Relaxed crystal structures

CrAsO4 (Pnma), relaxed in r2SCAN+U:
{"group": "Pnma", "cell": {"a": 8.991, "b": 6.28, "c": 4.778}, "sites": [["Cr", "4a", 0, 0, 0], ["As", "4c", 0.1807, 0.25, 0.4775], ["O", "4c", 0.1144, 0.25, 0.8164], ["O", "4c", 0.3706, 0.25, 0.4126], ["O", "8d", 0.1253, 0.0246, 0.3269]]}

K3CrO4 (Pnma), relaxed in r2SCAN+U:
{"group": "Pnma", "cell": {"a": 7.712, "b": 8.8, "c": 8.019}, "sites": [["K", "4c", 0.1694, 0.25, 0.0481], ["K", "8d", 0.0427, 0.5339, 0.278], ["Cr", "4c", 0.2239, 0.25, 0.51], ["O", "4c", 0.021, 0.25, 0.4232], ["O", "4c", 0.2113, 0.25, 0.7233], ["O", "8d", 0.1767, 0.5856, 0.9553]]}

Cs3CrO4 (Pnma), relaxed in r2SCAN+U:
{"group": "Pnma", "cell": {"a": 8.35, "b": 10.057, "c": 8.558}, "sites": [["Cs", "4c", 0.1825, 0.25, 0.0593], ["Cs", "8d", 0.0342, 0.5362, 0.2807], ["Cr", "4c", 0.2329, 0.25, 0.5096], ["O", "4c", 0.0441, 0.25, 0.4319], ["O", "4c", 0.226, 0.25, 0.7103], ["O", "8d", 0.3248, 0.3938, 0.4559]]}

Ba3Cr2O8 (C2), relaxed in r2SCAN+U:
{"group": "C2", "cell": {"a": 9.95, "b": 5.754, "c": 7.851, "beta": 114.83}, "sites": [["Ba", "2a", 0, 0, 0], ["Ba", "4c", 0.2057, 0.0226, 0.6178], ["Cr", "4c", 0.0931, 0.5227, 0.7795], ["O", "4c", 0.0116, 0.2788, 0.2986], ["O", "4c", 0.017, 0.7608, 0.3078], ["O", "4c", 0.1705, 0.5542, 0.0142], ["O", "4c", 0.2262, 0.5161, 0.6964]]}

Cs9Cr7O24 (R3), relaxed in r2SCAN+U:
{"group": "R3", "cell": {"a": 11.019, "c": 24.581}, "sites": [["Cr", "3a", 0, 0, 0], ["Cs", "3a", 0, 0, 0.1603], ["Cs", "3a", 0, 0, 0.3229], ["Cs", "3a", 0, 0, 0.8349], ["Cs", "9b", 0.379, 0.3795, 0.0807], ["Cs", "9b", 0.639, 0.6005, 0.9184], ["Cr", "9b", 0.2732, -0.0021, 0.0741], ["Cr", "9b", 0.7187, -0.0163, 0.9249], ["O", "9b", 0.1663, 0.0511, 0.0474], ["O", "9b", 0.8339, 0.9432, 0.9524], ["O", "9b", 0.2031, -0.0903, 0.1297], ["O", "9b", 0.7839, 1.0688, 0.8682], ["O", "9b", 0.4238, 0.1343, 0.0886], ["O", "9b", 0.5704, 0.8402, 0.9123], ["O", "9b", 0.297, 0.8968, 0.0321], ["O", "9b", 0.6911, 0.0849, 0.9647]]}

Cs9Cr5O12Cl12 (I4/m), relaxed in r2SCAN+U:
{"group": "I4/m", "cell": {"a": 13.726, "c": 11.771}, "sites": [["Cr", "2a", 0, 0, 0], ["Cs", "2b", 0, 0, 0.5], ["Cs", "16i", 0.2528, 0.0613, 0.2314], ["Cl", "4e", 0, 0, 0.2058], ["Cl", "8h", 0.091, 0.1471, 0], ["Cl", "4d", 0, 0.5, 0.25], ["Cr", "8h", 0.3883, 0.2397, 0], ["Cl", "8h", 0.4025, 0.0847, 0], ["O", "8h", 0.4969, 0.2835, 0], ["O", "16i", 0.332, 0.2715, 0.1136]]}

CsCrO3Cl (R3m), no spin, relaxed in r2SCAN+U:
{"group": "R3m", "cell": {"a": 5.851, "c": 16.718}, "sites": [["Cs", "3a", 0, 0, 0], ["Cr", "3a", 0, 0, 0.4412], ["Cl", "3a", 0, 0, 0.5721], ["O", "9b", 0.1492, 0.2984, 0.4103]]}

Cs12Cr5O16F7 (R3), relaxed in r2SCAN+U:
{"group": "R3", "cell": {"a": 10.88, "c": 27.196}, "sites": [["Cr", "3a", 0, 0, 0.0033], ["Cs", "3a", 0, 0, 0.1405], ["Cr", "3a", 0, 0, 0.3333], ["O", "3a", 0, 0, 0.3929], ["Cs", "3a", 0, 0, 0.498], ["F", "3a", 0, 0, 0.6013], ["Cs", "3a", 0, 0, 0.8634], ["O", "9b", 0.1429, -0.0012, 0.3136], ["F", "9b", 0.1466, 1.0009, 0.9621], ["F", "9b", 0.1399, 0.1406, 0.0447], ["Cs", "9b", 0.3743, 0.008, 0.8997], ["Cs", "9b", 0.3328, 0.0034, 0.0697], ["Cs", "9b", 0.3322, 0.3255, 0.9753], ["Cr", "9b", 0.3115, 0.3116, 0.8062], ["O", "9b", 0.2731, 0.2482, 0.7503], ["O", "9b", 0.325, 0.1958, 0.8415], ["O", "9b", 0.4632, 0.4624, 0.8084], ["O", "9b", 0.1839, 0.337, 0.8274]]}

Cs12Cr5O16F7 (R3), relaxed in r2SCAN+U:
{"group": "R3", "cell": {"a": 10.784, "c": 28.059}, "sites": [["Cr", "3a", 0, 0, -0.0085], ["Cs", "3a", 0, 0, 0.1278], ["Cr", "3a", 0, 0, 0.3367], ["O", "3a", 0, 0, 0.3948], ["Cs", "3a", 0, 0, 0.5493], ["F", "3a", 0, 0, 0.6511], ["Cs", "3a", 0, 0, 0.8577], ["O", "9b", 0.0437, -0.1169, 0.3168], ["F", "9b", 0.1541, 0.1275, 0.9507], ["F", "9b", 0.0222, 0.157, 0.0308], ["Cs", "9b", 0.6072, 0.5854, 0.5914], ["Cs", "9b", 0.9963, 0.2671, 0.4309], ["Cs", "9b", 0.7165, -0.0443, 0.6799], ["Cr", "9b", 0.6756, -0.0012, 0.4935], ["O", "9b", 0.7199, 0.9987, 0.4375], ["O", "9b", 0.67, 0.8602, 0.5198], ["O", "9b", 0.7994, 0.1483, 0.5181], ["O", "9b", 0.5185, -0.0109, 0.4952]]}

Cs12Cr5O16F7 (R3), relaxed in HSE06:
{"group": "R3", "cell": {"a": 10.843, "c": 28.863}, "sites": [["Cr", "3a", 0, 0, -0.0085], ["Cs", "3a", 0, 0, 0.1237], ["Cr", "3a", 0, 0, 0.3293], ["O", "3a", 0, 0, 0.3853], ["Cs", "3a", 0, 0, 0.5492], ["F", "3a", 0, 0, 0.6477], ["Cs", "3a", 0, 0, 0.8594], ["O", "9b", 0.0401, -0.1172, 0.3099], ["F", "9b", 0.1498, 0.1325, 0.952], ["F", "9b", 0.0123, 0.1514, 0.03], ["Cs", "9b", 0.6096, 0.5837, 0.5866], ["Cs", "9b", 0.9923, 0.2603, 0.4291], ["Cs", "9b", 0.7171, -0.0389, 0.6777], ["Cr", "9b", 0.6749, -0.0043, 0.4907], ["O", "9b", 0.7127, 0.9929, 0.4361], ["O", "9b", 0.6726, 0.861, 0.5163], ["O", "9b", 0.7989, 0.1444, 0.513], ["O", "9b", 0.5203, -0.0142, 0.4944]]}

Cs12Cr5O16F7 (R-3m), relaxed in r2SCAN+U:
{"group": "R-3m", "cell": {"a": 6.342, "c": 77.505}, "sites": [["Cr", "3a", 0, 0, 0], ["F", "3b", 0, 0, 0.5], ["Cs", "6c", 0, 0, 0.3479], ["Cs", "6c", 0, 0, 0.2933], ["Cs", "6c", 0, 0, 0.0649], ["Cs", "6c", 0, 0, 0.2344], ["Cs", "6c", 0, 0, 0.4648], ["Cs", "6c", 0, 0, 0.1749], ["Cr", "6c", 0, 0, 0.4069], ["O", "6c", 0, 0, 0.4278], ["Cr", "6c", 0, 0, 0.1245], ["O", "6c", 0, 0, 0.1035], ["F", "18h", 0.2872, 0.1436, 0.0142], ["O", "18h", 0.2822, 0.1411, 0.1318], ["O", "18h", 0.4751, 0.5249, 0.0666]]}

Cs12Cr5O16F7 (C2), relaxed in r2SCAN+U:
{"group": "C2", "cell": {"a": 11.058, "b": 6.515, "c": 24.859, "beta": 99.53}, "sites": [["Cr", "2a", 0, 0, 0], ["F", "2b", 0, 0.6708, 0.5], ["F", "4c", 0.8795, 0.0027, 0.0477], ["F", "4c", 0.0908, 0.2101, 0.044], ["F", "4c", 0.092, 0.7897, 0.043], ["Cs", "4c", 0.35, 0.001, 0.0466], ["Cs", "4c", 0.7085, -0.0015, 0.1214], ["Cs", "4c", 0.0521, 0.0444, 0.1908], ["Cs", "4c", 0.7742, 0.094, 0.2977], ["Cs", "4c", 0.4734, 0.0594, 0.3872], ["Cs", "4c", 0.8241, 0.9948, 0.4749], ["Cr", "4c", 0.3958, 0.036, 0.2136], ["O", "4c", 0.4773, -0.0464, 0.2702], ["O", "4c", 0.4864, 0.0874, 0.1691], ["O", "4c", 0.3177, 0.2434, 0.2237], ["O", "4c", 0.2985, 0.8535, 0.1891], ["Cr", "4c", 0.1311, 0.045, 0.3732], ["O", "4c", 0.0839, -0.0364, 0.3112], ["O", "4c", 0.0125, 0.0837, 0.4044], ["O", "4c", 0.2092, 0.2602, 0.3736], ["O", "4c", 0.221, 0.8679, 0.4064]]}
